Relaxed surfaces of CuHf4S8 (F-43m)

Miller indices refer to the conventional cell with roughly a = 10.3 Å. A slab's termination, or an adsorbate's site, needn't be the most stable one. Unless it was free, the lattice is the bulk crystal's, which may come from another functional.

A (100) slab with O added as an adsorbate (Cu2Hf8OS16), relaxed in RPBE with the first 13 atoms held:
27
Lattice="7.4213 0 0 0 7.4213 0 0 0 22.9543" pbc="T T F"
S 2.011 0 6.139
S 5.41 0 6.139
S 2.001 3.711 6.37
S 5.421 3.711 6.37
Hf 3.711 1.802 6.643
Hf 3.711 5.619 6.643
Cu 0 0 7.3
S 0 1.889 8.897
S 0 5.532 8.897
Hf 1.812 3.711 8.967
Hf 5.61 3.711 8.967
S 3.711 1.919 9.052
S 3.711 5.502 9.052
S 1.73 0 11.46
S 5.64 0 11.488
S 1.836 3.711 11.505
S 5.624 3.711 11.473
Hf 0.062 1.778 11.701
Hf 0.062 5.643 11.701
Cu 3.8 3.711 13.13
Hf 5.367 0 13.964
S 7.288 1.79 14.124
S 7.288 5.631 14.124
S 3.726 1.753 14.318
S 3.726 5.668 14.318
Hf 1.793 0 14.651
O 1.585 0 16.407

A (100) slab with CO added as an adsorbate (CCu2Hf8OS16), relaxed in RPBE with the first 13 atoms held:
28
Lattice="7.4213 0 0 0 7.4213 0 0 0 22.9543" pbc="T T F"
S 2.011 0 6.139
S 5.41 0 6.139
S 2.001 3.711 6.37
S 5.421 3.711 6.37
Hf 3.711 1.802 6.643
Hf 3.711 5.619 6.643
Cu 0 0 7.3
S 0 1.889 8.897
S 0 5.532 8.897
Hf 1.812 3.711 8.967
Hf 5.61 3.711 8.967
S 3.711 1.919 9.052
S 3.711 5.502 9.052
S 1.775 0 11.424
S 5.636 0 11.387
Hf 0.028 1.87 11.51
S 5.613 3.71 11.535
Hf 0.027 5.55 11.51
S 1.83 3.711 11.559
Cu 3.727 3.71 13.119
Hf 5.501 0 13.791
Hf 1.901 7.42 13.929
S 7.371 1.729 14.087
S 7.371 5.691 14.087
S 3.713 1.716 14.304
S 3.713 5.704 14.301
C 1.688 7.418 16.301
O 1.588 7.416 17.44
